Relaxed structures: P4/mbm Nb3Si2(110) on Cmc21 BaZnF4(010)

3 cells of Nb3Si2(110) on 4 of BaZnF4(010), with [001] along [20-1]; the film is strained by +0.8% and −3.4% in the plane and +1.1% along its normal. The learned potential PET-MAD placed the film on the substrate, for up to three pairs of terminations. DFT then relaxed up to 6 Å on each side of the interface, with the rest of the substrate held and the rest of the film rigid, and the same atoms of each slab alone.

The interface (24 Ba, 96 F, 54 Nb, 36 Si and 24 Zn atoms), relaxed in r2SCAN+rVV10:
234
Lattice="8.4256 5.7647 0 -8.4256 5.7647 0 0 0 50.4" pbc="T T F"
F -6.321 4.337 7.656
F -2.109 4.337 7.656
F 2.104 4.337 7.656
F 6.317 4.337 7.656
F -2.107 1.526 8.084
F 2.106 1.526 8.084
F -2.106 7.291 8.084
F 2.106 7.291 8.084
Ba -4.216 2.943 8.596
Ba -0.003 2.943 8.596
Ba 4.21 2.943 8.596
Ba -0.003 8.707 8.596
Zn -6.32 5.641 9.095
Zn -2.107 5.641 9.095
Zn 2.106 5.641 9.095
Zn 6.319 5.641 9.095
F -4.212 5.594 9.35
F 0.001 5.594 9.35
F 4.214 5.594 9.35
F 0.001 11.359 9.35
F -2.105 3.821 10.18
F 2.108 3.821 10.18
F -2.105 9.586 10.18
F 2.108 9.586 10.18
F -6.318 6.627 10.843
F -2.105 6.627 10.843
F 2.107 6.627 10.843
F 6.32 6.627 10.843
F 0.001 2.649 11.583
F -4.212 8.413 11.583
F 0.001 8.413 11.583
F 4.214 8.413 11.583
Zn -2.106 2.677 11.779
Zn 2.106 2.677 11.779
Zn -2.106 8.441 11.779
Zn 2.106 8.441 11.779
Ba -4.213 5.754 12.559
Ba 0 5.754 12.559
Ba 4.213 5.754 12.559
Ba 0 11.519 12.559
F -2.106 4.236 12.948
F 2.106 4.236 12.948
F -2.106 10.001 12.948
F 2.106 10.001 12.948
F -2.106 1.475 13.353
F 2.106 1.475 13.353
F -2.106 7.24 13.353
F 2.106 7.24 13.353
F -4.213 4.358 14.78
F 0 4.358 14.78
F 4.213 4.358 14.78
F 0 10.122 14.78
F 0 1.354 15.184
F -4.213 7.119 15.184
F 0 7.119 15.184
F 4.213 7.119 15.184
Ba -2.106 2.872 15.574
Ba 2.106 2.872 15.574
Ba -2.106 8.636 15.574
Ba 2.106 8.636 15.574
Zn -4.213 5.557 16.366
Zn 0 5.557 16.366
Zn 4.213 5.557 16.366
Zn 0 11.321 16.366
F -6.319 5.519 16.539
F -2.106 5.519 16.539
F 2.106 5.519 16.539
F 6.319 5.519 16.539
F -4.213 3.696 17.248
F 0 3.696 17.248
F 4.213 3.696 17.248
F 0 9.46 17.248
F 0 0.813 18.048
F -4.213 6.578 18.048
F 0 6.578 18.048
F 4.213 6.578 18.048
F -2.106 2.636 18.757
F 2.106 2.636 18.757
F -2.106 8.401 18.757
F 2.106 8.401 18.757
Zn 0 2.674 18.93
Zn -4.213 8.439 18.93
Zn 0 8.439 18.93
Zn 4.213 8.439 18.93
Ba -6.319 5.754 19.722
Ba -2.106 5.754 19.722
Ba 2.106 5.754 19.722
Ba 6.319 5.754 19.722
F -4.213 4.236 20.112
F 0 4.236 20.112
F 4.213 4.236 20.112
F 0 10.001 20.112
F 0 1.475 20.516
F -4.213 7.24 20.516
F 0 7.24 20.516
F 4.213 7.24 20.516
F -6.319 4.358 21.943
F -2.106 4.358 21.943
F 2.106 4.358 21.943
F 6.319 4.358 21.943
F -6.319 7.119 22.348
F -2.106 7.119 22.348
F 2.106 7.119 22.348
F 6.319 7.119 22.348
Ba 0.021 2.872 22.743
Ba 4.233 8.603 22.738
Ba 4.144 2.868 22.835
Ba 0.005 8.591 22.804
Zn 6.328 5.526 23.439
Zn -6.313 5.549 23.541
Zn -2.13 5.584 23.489
Zn 2.077 5.602 23.51
F -4.229 5.411 23.646
F 4.187 5.538 23.621
F -0.026 5.722 23.551
F 0.043 11.277 23.578
F 1.917 3.92 24.44
F -1.823 3.92 24.544
F -2.07 9.71 24.721
F 6.379 6.717 24.92
F 1.96 9.598 24.886
F -6.228 6.506 25.218
F -2.318 6.507 25.244
F 2.107 6.727 25.267
F -3.927 2.696 25.417
F -0.156 8.074 25.577
F -0.14 2.499 25.988
Zn -2.094 2.622 26.147
F -4.029 8.679 26.127
Ba 0.075 5.092 26.239
Zn -2.127 8.16 26.319
Ba -0.05 11.439 26.342
Ba 4.237 5.745 26.356
Ba -4.416 5.095 26.512
Zn 1.594 8.315 26.547
F 2.309 4.273 27.038
F -2.126 4.177 27.436
F 6.277 6.847 27.361
F 3.286 8.198 27.631
F -1.196 9.206 27.641
F 1.706 10.162 27.65
F -2.985 6.83 27.781
F 0.75 7 27.83
Zn 3.261 2.855 27.884
Si 1.907 1.826 29.613
Si 0.573 3.758 29.636
Si 4.786 3.854 29.647
Si -2.293 1.841 29.712
Si 3.346 5.654 29.699
Si 7.587 5.753 29.752
Nb -3.908 7.095 29.83
Nb -1.942 4.303 29.853
Nb -6.807 5.097 29.875
Nb 0.868 6.258 29.887
Nb 3.652 8.141 29.866
Nb -1.149 9.037 29.901
Si -4.36 4.739 30.739
Si -1.526 6.656 30.78
Si 1.25 8.572 30.822
Nb -0.166 1.884 31.392
Nb 2.65 3.763 31.405
Nb 5.461 5.713 31.387
Nb -5.76 6.641 32.031
Nb -2.954 8.564 32.046
Nb -2.967 2.851 32.089
Nb -0.159 4.745 32.07
Nb 2.652 6.666 32.088
Nb -0.142 10.49 32.094
Nb -2.967 5.707 32.804
Nb -0.154 7.614 32.834
Nb 2.663 9.547 32.818
Si 1.255 2.806 33.287
Si 4.064 4.731 33.282
Si 6.863 6.667 33.282
Nb -1.109 3.181 34.478
Si -3.647 3.789 34.476
Nb 1.699 5.103 34.478
Si -5.088 5.689 34.477
Si -0.839 5.711 34.476
Nb -7.625 6.295 34.476
Nb 4.508 7.024 34.478
Si -2.279 7.611 34.477
Si 1.97 7.632 34.476
Nb -4.816 8.217 34.476
Si 0.529 9.532 34.477
Nb -2.008 10.138 34.476
Si 1.251 2.815 35.693
Si 4.06 4.737 35.693
Si 6.868 6.659 35.693
Nb -2.963 5.698 36.137
Nb -0.155 7.62 36.137
Nb 2.654 9.541 36.137
Nb -2.963 2.817 36.877
Nb -0.154 4.738 36.877
Nb -5.771 6.659 36.881
Nb 2.655 6.66 36.877
Nb -2.963 8.581 36.881
Nb -0.154 10.502 36.881
Nb -0.154 1.855 37.602
Nb 2.654 3.777 37.602
Nb 5.463 5.699 37.602
Si -4.367 4.737 38.05
Si -1.559 6.659 38.05
Si 1.25 8.581 38.05
Nb -2.013 4.38 39.224
Nb -6.72 5.096 39.227
Nb 0.796 6.302 39.224
Nb -3.911 7.018 39.227
Nb 3.604 8.223 39.224
Nb -1.103 8.939 39.227
Si 1.976 1.842 39.276
Si -2.284 1.872 39.271
Si 0.524 3.794 39.271
Si 4.785 3.763 39.276
Si 3.333 5.715 39.271
Si 7.594 5.685 39.276
Si -4.365 4.735 40.43
Si -1.557 6.657 40.43
Si 1.252 8.578 40.43
Nb -0.157 1.862 40.814
Nb 2.651 3.783 40.814
Nb 5.46 5.705 40.814
Nb -3.001 2.823 41.683
Nb -0.193 4.745 41.683
Nb -5.73 6.643 41.683
Nb 2.616 6.666 41.683
Nb -2.922 8.564 41.683
Nb -0.113 10.486 41.683
Nb -2.964 5.697 42.208
Nb -0.155 7.619 42.208
Nb 2.653 9.54 42.208
Si 1.252 2.813 42.813
Si 4.061 4.734 42.813
Si 6.869 6.656 42.813

The strained slab of P4/mbm Nb3Si2(110) alone (54 Nb and 36 Si atoms), relaxed in r2SCAN+rVV10:
90
Lattice="8.4256 5.7647 0 -8.4256 5.7647 0 0 0 26.88" pbc="T T F"
Si -2.292 1.785 6.808
Si 1.904 1.863 6.808
Si 0.516 3.707 6.808
Si 4.712 3.785 6.808
Si 3.325 5.629 6.808
Si 7.521 5.707 6.808
Nb -1.968 4.256 7.23
Nb -6.846 5.157 7.229
Nb 0.84 6.178 7.23
Nb -4.038 7.079 7.229
Nb 3.649 8.1 7.23
Nb -1.229 9.001 7.229
Si -4.407 4.707 8.03
Si -1.599 6.628 8.03
Si 1.21 8.55 8.03
Nb -0.194 1.825 8.616
Nb 2.614 3.746 8.616
Nb 5.423 5.668 8.616
Nb -3.004 2.789 9.306
Nb -0.195 4.71 9.306
Nb -5.811 6.625 9.306
Nb 2.613 6.632 9.306
Nb -3.002 8.547 9.306
Nb -0.194 10.469 9.306
Nb -3.003 5.668 10.089
Nb -0.195 7.59 10.089
Nb 2.614 9.511 10.089
Si 1.21 2.786 10.516
Si 4.018 4.707 10.516
Si 6.827 6.629 10.517
Nb -1.15 3.15 11.723
Si -3.688 3.758 11.722
Nb 1.659 5.071 11.723
Si -5.128 5.657 11.722
Si -0.879 5.679 11.722
Nb -7.665 6.264 11.721
Nb 4.468 6.993 11.723
Si -2.32 7.579 11.722
Si 1.929 7.601 11.722
Nb -4.856 8.185 11.721
Si 0.489 9.501 11.722
Nb -2.048 10.107 11.721
Si 1.211 2.784 12.939
Si 4.019 4.705 12.939
Si 6.828 6.627 12.939
Nb -3.004 5.667 13.382
Nb -0.195 7.588 13.382
Nb 2.613 9.51 13.382
Nb -3.003 2.785 14.123
Nb -0.194 4.707 14.123
Nb -5.811 6.628 14.127
Nb 2.614 6.628 14.123
Nb -3.003 8.549 14.127
Nb -0.194 10.471 14.127
Nb -0.194 1.824 14.848
Nb 2.614 3.745 14.848
Nb 5.423 5.667 14.848
Si -4.407 4.706 15.296
Si -1.599 6.627 15.296
Si 1.21 8.549 15.296
Si -2.324 1.84 16.516
Si 1.936 1.81 16.521
Si 4.745 3.732 16.521
Si 0.484 3.762 16.516
Nb -2.053 4.349 16.47
Nb -6.76 5.064 16.473
Si 3.293 5.684 16.516
Si 7.553 5.653 16.521
Nb 0.755 6.27 16.47
Nb -3.951 6.986 16.473
Nb 3.564 8.192 16.47
Nb -1.143 8.908 16.473
Si -4.405 4.704 17.676
Si -1.597 6.625 17.676
Si 1.212 8.547 17.676
Nb -0.197 1.83 18.059
Nb 2.611 3.752 18.059
Nb 5.42 5.673 18.059
Nb -3.041 2.792 18.928
Nb -0.233 4.713 18.928
Nb -5.77 6.611 18.929
Nb 2.576 6.635 18.928
Nb -2.962 8.533 18.929
Nb -0.153 10.454 18.929
Nb -3.004 5.666 19.454
Nb -0.196 7.587 19.454
Nb 2.613 9.509 19.454
Si 1.212 2.781 20.059
Si 4.02 4.703 20.059
Si 6.829 6.624 20.059

The interface (24 Ba, 96 F, 54 Nb, 36 Si and 24 Zn atoms), relaxed in r2SCAN+rVV10:
234
Lattice="8.4256 5.7647 0 -8.4256 5.7647 0 0 0 48" pbc="T T F"
F -6.321 4.337 6.537
F -2.109 4.337 6.537
F 2.104 4.337 6.537
F 6.317 4.337 6.537
F -2.107 1.526 6.965
F 2.106 1.526 6.965
F -2.106 7.291 6.965
F 2.106 7.291 6.965
Ba -4.216 2.943 7.477
Ba -0.003 2.943 7.477
Ba 4.21 2.943 7.477
Ba -0.003 8.707 7.477
Zn -6.32 5.641 7.975
Zn -2.107 5.641 7.975
Zn 2.106 5.641 7.975
Zn 6.319 5.641 7.975
F -4.212 5.594 8.23
F 0.001 5.594 8.23
F 4.214 5.594 8.23
F 0.001 11.359 8.23
F -2.105 3.821 9.061
F 2.108 3.821 9.061
F -2.105 9.586 9.061
F 2.108 9.586 9.061
F -6.318 6.627 9.724
F -2.105 6.627 9.724
F 2.107 6.627 9.724
F 6.32 6.627 9.724
F 0.001 2.649 10.464
F -4.212 8.413 10.464
F 0.001 8.413 10.464
F 4.214 8.413 10.464
Zn -2.106 2.677 10.66
Zn 2.106 2.677 10.66
Zn -2.106 8.441 10.66
Zn 2.106 8.441 10.66
Ba -4.213 5.754 11.44
Ba 0 5.754 11.44
Ba 4.213 5.754 11.44
Ba 0 11.519 11.44
F -2.106 4.236 11.829
F 2.106 4.236 11.829
F -2.106 10.001 11.829
F 2.106 10.001 11.829
F -2.106 1.475 12.234
F 2.106 1.475 12.234
F -2.106 7.24 12.234
F 2.106 7.24 12.234
F -4.213 4.358 13.661
F 0 4.358 13.661
F 4.213 4.358 13.661
F 0 10.122 13.661
F 0 1.354 14.065
F -4.213 7.119 14.065
F 0 7.119 14.065
F 4.213 7.119 14.065
Ba -2.106 2.872 14.455
Ba 2.106 2.872 14.455
Ba -2.106 8.636 14.455
Ba 2.106 8.636 14.455
Zn -4.213 5.557 15.247
Zn 0 5.557 15.247
Zn 4.213 5.557 15.247
Zn 0 11.321 15.247
F -6.319 5.519 15.42
F -2.106 5.519 15.42
F 2.106 5.519 15.42
F 6.319 5.519 15.42
F -4.213 3.696 16.129
F 0 3.696 16.129
F 4.213 3.696 16.129
F 0 9.46 16.129
F 0 0.813 16.929
F -4.213 6.578 16.929
F 0 6.578 16.929
F 4.213 6.578 16.929
F -2.106 2.636 17.638
F 2.106 2.636 17.638
F -2.106 8.401 17.638
F 2.106 8.401 17.638
Zn 0 2.674 17.811
Zn -4.213 8.439 17.811
Zn 0 8.439 17.811
Zn 4.213 8.439 17.811
Ba -6.319 5.754 18.603
Ba -2.106 5.754 18.603
Ba 2.106 5.754 18.603
Ba 6.319 5.754 18.603
F -4.213 4.236 18.993
F 0 4.236 18.993
F 4.213 4.236 18.993
F 0 10.001 18.993
F 0 1.475 19.397
F -4.213 7.24 19.397
F 0 7.24 19.397
F 4.213 7.24 19.397
F -6.319 4.358 20.824
F -2.106 4.358 20.824
F 2.106 4.358 20.824
F 6.319 4.358 20.824
F -6.319 7.119 21.229
F -2.106 7.119 21.229
F 2.106 7.119 21.229
F 6.319 7.119 21.229
Ba -4.219 8.636 21.611
Ba -0.008 8.629 21.65
Ba 4.208 8.639 21.586
Ba 0.006 2.85 21.671
Zn 2.105 5.534 22.417
Zn 6.323 5.548 22.401
Zn -6.359 5.566 22.375
Zn -2.098 5.588 22.405
F -4.21 5.627 22.525
F -0.015 11.258 22.534
F -0.009 5.485 22.603
F 4.211 5.567 22.584
F -2.167 9.452 23.243
F 2.173 3.649 23.257
F -2.276 3.772 23.293
F 2.289 9.677 23.551
F -6.425 6.661 24.012
F 6.325 6.705 24.016
F 2.096 6.66 24.061
F -2.081 6.585 24.175
F 0.074 8.479 24.47
F -0.061 2.678 24.672
F -4.112 8.238 24.785
Zn -2.093 2.72 24.954
F 4.114 8.397 24.979
Zn -2.027 8.454 24.98
Zn 2.257 2.59 25.061
Zn 1.977 8.383 25.126
Ba -4.351 5.444 25.34
Ba 4.215 5.732 25.527
F 2.151 4.333 25.735
Ba -0.005 5.543 25.663
Ba 0.025 0.097 25.789
F 6.367 4.41 25.829
F -2.209 4.316 25.988
F -6.094 6.993 26.509
F 6.267 7.219 26.536
F 1.912 9.889 26.47
F -1.131 7.716 26.637
F 1.847 7.202 26.745
Si 0.371 3.101 28.229
Si 3.22 4.675 28.33
Si 6.111 6.96 28.371
Nb -1.078 7.802 28.725
Nb 1.883 9.795 28.716
Nb -3.736 5.879 28.95
Nb 1.885 6.813 29.183
Nb -6.575 6.904 29.277
Nb -3.823 3.072 29.428
Nb -1.031 4.96 29.411
Nb -3.71 8.709 29.413
Nb -0.986 10.712 29.403
Nb 4.612 5.92 30.207
Nb -0.958 2.074 30.285
Nb 1.787 3.995 30.276
Si 0.455 8.741 30.508
Si -5.255 4.976 30.627
Si -2.341 6.87 30.679
Si 1.157 2.038 31.799
Si -0.309 4.002 31.834
Si 3.955 3.983 31.797
Nb -7.573 5.31 31.82
Si 2.505 5.935 31.776
Si 6.744 5.892 31.806
Nb -0.014 6.505 31.841
Nb -4.746 7.239 31.847
Si 5.309 7.842 31.813
Nb 2.78 8.428 31.812
Nb -1.937 9.16 31.847
Nb -2.832 4.577 31.861
Si -5.202 4.94 33.02
Si -2.386 6.87 33.042
Si 0.425 8.793 32.99
Nb -0.981 2.056 33.491
Nb 1.827 3.992 33.486
Nb 4.624 5.912 33.485
Nb -3.793 3.024 34.213
Nb -0.985 4.946 34.213
Nb -6.601 6.868 34.21
Nb 1.824 6.867 34.213
Nb -3.793 8.789 34.21
Nb -0.984 10.711 34.21
Nb -3.794 5.908 34.955
Nb -0.985 7.829 34.955
Nb 1.824 9.751 34.955
Si 0.42 3.024 35.399
Si 3.229 4.945 35.399
Si 6.038 6.867 35.399
Nb -0.029 0.738 36.614
Nb 2.779 2.66 36.614
Nb -1.94 3.389 36.616
Si -4.478 3.997 36.614
Nb 5.588 4.582 36.614
Nb 0.869 5.311 36.616
Si -5.918 5.897 36.615
Si -1.669 5.919 36.614
Nb 3.677 7.232 36.616
Si -3.11 7.819 36.615
Si 1.139 7.84 36.614
Si -0.301 9.74 36.615
Si 0.42 3.025 37.823
Si 3.229 4.946 37.823
Si 6.037 6.868 37.823
Nb -3.795 5.908 38.227
Nb -0.986 7.83 38.227
Nb 1.822 9.751 38.227
Nb -3.791 3.024 39.009
Nb -0.982 4.946 39.009
Nb -6.606 6.868 39.012
Nb 1.827 6.867 39.009
Nb -3.797 8.789 39.012
Nb -0.989 10.711 39.012
Nb -0.985 2.065 39.763
Nb 1.824 3.987 39.763
Nb 4.633 5.908 39.763
Si -5.199 4.944 40.264
Si -2.39 6.866 40.264
Si 0.418 8.788 40.264
Nb -2.79 4.527 41.112
Nb -7.605 5.364 41.116
Nb 0.019 6.448 41.112
Nb -4.797 7.286 41.116
Nb 2.827 8.37 41.112
Nb -1.988 9.207 41.116
Si 1.136 2.083 41.512
Si -0.298 3.966 41.516
Si 3.945 4.005 41.512
Si 2.51 5.887 41.516
Si 6.753 5.926 41.512
Si 5.319 7.809 41.516

The strained slab of P4/mbm Nb3Si2(110) alone (54 Nb and 36 Si atoms), relaxed in r2SCAN+rVV10:
90
Lattice="8.4256 5.7647 0 -8.4256 5.7647 0 0 0 26.88" pbc="T T F"
Si 0.379 2.979 6.798
Si 3.187 4.9 6.798
Si 5.996 6.822 6.798
Nb -3.835 5.863 7.397
Nb -1.027 7.784 7.397
Nb 1.782 9.706 7.397
Nb -3.843 2.984 7.901
Nb -1.034 4.906 7.901
Nb -6.634 6.817 7.9
Nb 1.775 6.827 7.901
Nb -3.825 8.738 7.901
Nb -1.017 10.66 7.901
Nb -1.028 2.021 8.792
Nb 1.781 3.943 8.793
Nb 4.589 5.864 8.793
Si -5.238 4.901 9.163
Si -2.43 6.822 9.163
Si 0.379 8.744 9.163
Si 1.104 2.003 10.34
Si 3.912 3.925 10.34
Si -0.348 3.958 10.342
Si 6.721 5.846 10.34
Si 2.46 5.88 10.342
Si 5.269 7.801 10.342
Nb -2.878 4.538 10.395
Nb -7.601 5.265 10.393
Nb -0.069 6.46 10.396
Nb -4.792 7.187 10.393
Nb 2.739 8.381 10.396
Nb -1.984 9.109 10.393
Si -5.239 4.902 11.561
Si -2.431 6.823 11.561
Si 0.378 8.745 11.561
Nb -1.026 2.019 12.028
Nb 1.782 3.941 12.027
Nb 4.591 5.862 12.028
Nb -3.835 2.98 12.757
Nb -1.027 4.902 12.757
Nb -6.644 6.824 12.754
Nb 1.782 6.823 12.757
Nb -3.835 8.745 12.754
Nb -1.027 10.667 12.754
Nb -3.836 5.864 13.499
Nb -1.027 7.785 13.499
Nb 1.781 9.707 13.499
Si 0.378 2.98 13.943
Si 3.187 4.901 13.943
Si 5.995 6.823 13.943
Nb -0.072 0.695 15.158
Nb 2.737 2.616 15.158
Nb -1.982 3.345 15.16
Si -4.52 3.953 15.159
Nb 5.545 4.538 15.158
Nb 0.827 5.267 15.16
Si -5.96 5.853 15.159
Si -1.712 5.875 15.159
Nb 3.635 7.188 15.16
Si -3.152 7.775 15.159
Si 1.097 7.796 15.159
Si -0.343 9.696 15.159
Si 0.378 2.981 16.367
Si 3.186 4.902 16.367
Si 5.995 6.824 16.367
Nb -3.837 5.864 16.771
Nb -1.029 7.786 16.771
Nb 1.78 9.707 16.771
Nb -3.833 2.98 17.553
Nb -1.024 4.902 17.553
Nb -6.648 6.824 17.556
Nb 1.784 6.823 17.553
Nb -3.839 8.745 17.556
Nb -1.031 10.667 17.556
Nb -1.027 2.021 18.307
Nb 1.782 3.943 18.307
Nb 4.59 5.864 18.307
Si -5.241 4.9 18.808
Si -2.432 6.822 18.808
Si 0.376 8.744 18.808
Nb -2.832 4.483 19.656
Nb -7.648 5.32 19.66
Nb -0.024 6.404 19.656
Nb -4.839 7.242 19.66
Nb 2.785 8.326 19.656
Nb -2.03 9.163 19.66
Si 1.094 2.039 20.056
Si -0.34 3.922 20.06
Si 3.903 3.96 20.056
Si 2.468 5.843 20.06
Si 6.711 5.882 20.056
Si 5.277 7.765 20.06

The interface (24 Ba, 96 F, 54 Nb, 36 Si and 24 Zn atoms), relaxed in r2SCAN+rVV10:
234
Lattice="8.4256 5.7647 0 -8.4256 5.7647 0 0 0 50.4" pbc="T T F"
F -6.321 4.337 7.106
F -2.109 4.337 7.106
F 2.104 4.337 7.106
F 6.317 4.337 7.106
F -2.107 1.526 7.533
F 2.106 1.526 7.533
F -2.106 7.291 7.533
F 2.106 7.291 7.533
Ba -4.216 2.943 8.046
Ba -0.003 2.943 8.046
Ba 4.21 2.943 8.046
Ba -0.003 8.707 8.046
Zn -6.32 5.641 8.544
Zn -2.107 5.641 8.544
Zn 2.106 5.641 8.544
Zn 6.319 5.641 8.544
F -4.212 5.594 8.799
F 0.001 5.594 8.799
F 4.214 5.594 8.799
F 0.001 11.359 8.799
F -2.105 3.821 9.63
F 2.108 3.821 9.63
F -2.105 9.586 9.63
F 2.108 9.586 9.63
F -6.318 6.627 10.293
F -2.105 6.627 10.293
F 2.107 6.627 10.293
F 6.32 6.627 10.293
F 0.001 2.649 11.033
F -4.212 8.413 11.033
F 0.001 8.413 11.033
F 4.214 8.413 11.033
Zn -2.106 2.677 11.228
Zn 2.106 2.677 11.228
Zn -2.106 8.441 11.228
Zn 2.106 8.441 11.228
Ba -4.213 5.754 12.008
Ba 0 5.754 12.008
Ba 4.213 5.754 12.008
Ba 0 11.519 12.008
F -2.106 4.236 12.398
F 2.106 4.236 12.398
F -2.106 10.001 12.398
F 2.106 10.001 12.398
F -2.106 1.475 12.802
F 2.106 1.475 12.802
F -2.106 7.24 12.802
F 2.106 7.24 12.802
F -4.213 4.358 14.229
F 0 4.358 14.229
F 4.213 4.358 14.229
F 0 10.122 14.229
F 0 1.354 14.634
F -4.213 7.119 14.634
F 0 7.119 14.634
F 4.213 7.119 14.634
Ba -2.106 2.872 15.023
Ba 2.106 2.872 15.023
Ba -2.106 8.636 15.023
Ba 2.106 8.636 15.023
Zn -4.213 5.557 15.816
Zn 0 5.557 15.816
Zn 4.213 5.557 15.816
Zn 0 11.321 15.816
F -6.319 5.519 15.989
F -2.106 5.519 15.989
F 2.106 5.519 15.989
F 6.319 5.519 15.989
F -4.213 3.696 16.698
F 0 3.696 16.698
F 4.213 3.696 16.698
F 0 9.46 16.698
F 0 0.813 17.497
F -4.213 6.578 17.497
F 0 6.578 17.497
F 4.213 6.578 17.497
F -2.106 2.636 18.206
F 2.106 2.636 18.206
F -2.106 8.401 18.206
F 2.106 8.401 18.206
Zn 0 2.674 18.379
Zn -4.213 8.439 18.379
Zn 0 8.439 18.379
Zn 4.213 8.439 18.379
Ba -6.319 5.754 19.172
Ba -2.106 5.754 19.172
Ba 2.106 5.754 19.172
Ba 6.319 5.754 19.172
F -4.213 4.236 19.561
F 0 4.236 19.561
F 4.213 4.236 19.561
F 0 10.001 19.561
F 0 1.475 19.965
F -4.213 7.24 19.965
F 0 7.24 19.965
F 4.213 7.24 19.965
F -6.319 4.358 21.393
F -2.106 4.358 21.393
F 2.106 4.358 21.393
F 6.319 4.358 21.393
F -6.319 7.119 21.797
F -2.106 7.119 21.797
F 2.106 7.119 21.797
F 6.319 7.119 21.797
Ba 0.006 2.866 22.202
Ba -4.202 8.646 22.19
Ba -0.005 8.648 22.19
Ba 4.204 8.602 22.202
Zn -2.098 5.544 22.935
F 4.202 5.511 22.94
Zn -6.351 5.581 22.983
Zn 2.167 5.575 22.979
Zn 6.258 5.566 22.963
F -4.239 5.531 23.124
F 0.015 5.573 23.141
F 0.013 11.367 23.175
F -2.121 3.688 23.831
F 2.122 9.537 23.922
F -1.972 9.563 23.91
F 2.013 3.845 24.049
F -2.065 6.685 24.539
F 6.149 6.648 24.594
F 2.268 6.68 24.627
F -6.397 6.673 24.738
F -4.149 8.313 24.872
F 0.035 2.529 25.405
F -0.051 8.469 25.415
Zn -2.095 2.638 25.593
Zn -2.24 8.426 25.569
F 4.184 8.508 25.583
Zn 2.117 2.722 25.685
Zn 2.092 8.513 25.661
Ba -4.215 5.63 25.894
Ba 0.038 5.806 25.951
Ba -0.2 11.35 26.075
F -2.058 4.391 26.337
F -6.413 4.447 26.588
F 6.072 4.223 26.653
Ba 4.101 5.919 26.864
F 1.807 4.268 26.959
F -2.014 6.989 27.14
F 6.343 7.14 27.084
F 1.951 7.273 27.129
F -5.025 7.897 27.117
Si 1.001 1.481 29.106
Si -1.689 3.507 29.157
Si -4.536 5.334 29.193
Nb -2.023 6.066 29.234
Nb 0.838 4.046 29.271
Nb -4.849 7.877 29.263
Si 3.321 4.588 30.098
Si 0.434 6.488 30.078
Si -2.439 8.489 30.11
Nb -0.986 1.634 30.834
Nb -3.744 3.535 30.817
Nb -6.592 5.467 30.825
Nb 1.84 2.617 31.439
Nb 4.667 6.45 31.387
Nb 1.858 8.357 31.354
Nb -0.962 10.298 31.365
Nb -0.939 4.548 31.487
Nb -3.757 6.46 31.48
Nb 1.887 5.567 32.145
Nb -0.925 7.494 32.13
Nb 4.682 3.636 32.195
Si -5.173 4.524 32.642
Si 0.438 0.689 32.65
Si -2.361 2.614 32.663
Nb 0.021 3.022 33.845
Si 2.553 3.619 33.812
Nb -2.785 4.941 33.84
Si -0.242 5.549 33.82
Si 3.991 5.545 33.817
Nb -5.594 6.86 33.84
Si -3.05 7.461 33.825
Si 1.191 7.469 33.799
Si -1.616 9.388 33.806
Nb 6.529 6.128 33.866
Nb 3.725 8.05 33.862
Nb 0.915 9.972 33.851
Si 0.47 0.734 35.041
Si -2.339 2.656 35.041
Si -5.147 4.578 35.041
Nb 4.681 3.616 35.484
Nb 1.872 5.538 35.484
Nb -0.936 7.459 35.484
Nb 1.873 2.655 36.229
Nb -0.935 4.577 36.229
Nb -3.744 6.499 36.229
Nb 4.682 6.498 36.225
Nb 1.873 8.42 36.225
Nb -0.935 10.341 36.225
Nb -0.936 1.693 36.971
Nb -3.744 3.615 36.971
Nb -6.553 5.537 36.971
Si 3.278 4.577 37.414
Si 0.47 6.499 37.414
Si -2.339 8.42 37.414
Si 1.178 1.682 38.62
Si -1.631 3.603 38.62
Nb 0.917 4.215 38.581
Nb 5.646 4.955 38.57
Si -4.439 5.525 38.62
Nb -1.891 6.137 38.581
Nb 2.837 6.877 38.57
Si 5.369 7.454 38.638
Nb -4.7 8.058 38.581
Nb 0.029 8.798 38.57
Si 2.56 9.376 38.638
Si -0.248 11.297 38.638
Si 3.294 4.616 39.791
Si 0.486 6.537 39.791
Si -2.323 8.459 39.791
Nb -0.945 1.663 40.264
Nb -3.753 3.585 40.264
Nb -6.562 5.506 40.264
Nb 1.891 2.67 40.964
Nb -0.917 4.592 40.964
Nb -3.726 6.513 40.964
Nb 4.673 6.537 41.04
Nb 1.865 8.459 41.04
Nb -0.944 10.38 41.04
Nb 4.689 3.66 41.635
Nb 1.881 5.581 41.635
Nb -0.928 7.503 41.635
Si 0.5 0.68 42.328
Si -2.309 2.602 42.328
Si -5.117 4.523 42.328
Nb 0.174 3.173 43.08
Nb -2.635 5.095 43.08
Nb -5.443 7.016 43.08
Si 2.688 3.792 43.318
Si -0.121 5.713 43.318
Si -2.929 7.635 43.318
